Relaxed point defects in Sc3RhO (Cmcm)

Each is one defect in a periodic cell, named by the atoms that it adds and removes. Nearby atoms may have rearranged, and its site needn't be the most stable one. Unless it was free, the lattice is the bulk crystal's, which may come from another functional.

One interstitial H atom (HO16Rh16Sc48), relaxed in PBEsol with the lattice free:
81
Lattice="-6.4681 0 -8.3711 0 0 16.7422 12.9362 11.5551 8.3711" pbc="T T T"
Rh -0.008 2.967 -2.098
Sc -1.626 1.511 -0.477
Sc 3.226 7.299 -0.498
O 1.62 5.764 -0.004
Sc -0.006 4.253 0.48
Sc 4.845 10.018 0.466
Sc -3.242 0.579 2.088
Sc -0.009 0.574 2.088
Rh -1.63 2.787 2.088
Rh 1.577 2.767 2.088
H 3.226 5.322 2.088
Sc 1.604 6.395 2.088
Sc 4.849 6.395 2.088
Rh 3.226 8.613 2.088
Sc 3.226 4.216 3.711
Sc -0.006 4.253 3.696
Sc 4.845 10.018 3.71
Sc 8.08 10.023 3.709
O 1.62 5.764 4.18
O 4.833 5.764 4.18
O 6.461 11.548 4.183
O 9.694 11.549 4.182
Sc -1.626 1.511 4.652
Sc 1.605 1.51 4.666
Sc 3.226 7.299 4.674
Sc 6.458 7.281 4.662
Rh -0.008 2.967 6.273
Rh 3.226 2.965 6.284
Sc 1.615 5.16 6.271
Sc 4.838 5.16 6.271
Rh 4.848 8.742 6.28
Rh 8.073 8.742 6.266
Sc 9.694 10.948 6.275
Sc 6.46 10.954 6.273
Sc -1.621 1.51 7.881
Sc 1.611 1.511 7.894
Sc 3.226 7.285 7.882
Sc 6.462 7.281 7.884
O 1.609 5.767 8.367
O 4.843 5.767 8.367
O 9.694 11.551 8.362
Sc 4.841 10.023 8.837
Sc 8.076 10.018 8.837
Sc -0.01 4.253 8.851
Sc 3.226 4.259 8.86
Sc -3.242 0.596 10.459
Sc -0.007 0.574 10.459
Rh -1.592 2.767 10.459
Rh 1.614 2.787 10.459
Sc 1.604 6.379 10.459
Sc 4.848 6.379 10.459
Rh 3.226 8.58 10.459
Rh 6.451 8.596 10.459
Sc -0.01 4.253 12.067
Sc 3.226 4.259 12.058
Sc 4.841 10.023 12.08
Sc 8.076 10.018 12.081
O 1.609 5.767 12.551
O 4.843 5.767 12.551
O 9.694 11.551 12.556
Sc -1.621 1.51 13.037
Sc 1.611 1.511 13.023
Sc 3.226 7.285 13.035
Sc 6.462 7.281 13.033
Rh 3.226 2.965 14.634
Sc 1.615 5.16 14.646
Sc 4.838 5.16 14.646
Rh 4.848 8.742 14.637
Sc 9.694 10.948 14.643
Sc 6.46 10.954 14.644
Rh 8.073 8.742 14.651
Sc 1.605 1.51 16.252
Sc 6.458 7.281 16.256
O 4.833 5.764 16.738
O 6.461 11.548 16.734
O 9.694 11.549 16.735
O 12.928 11.548 16.734
Sc 3.226 4.216 17.207
Sc 8.08 10.023 17.208
Rh 6.47 8.596 18.83
O 12.928 11.548 20.926
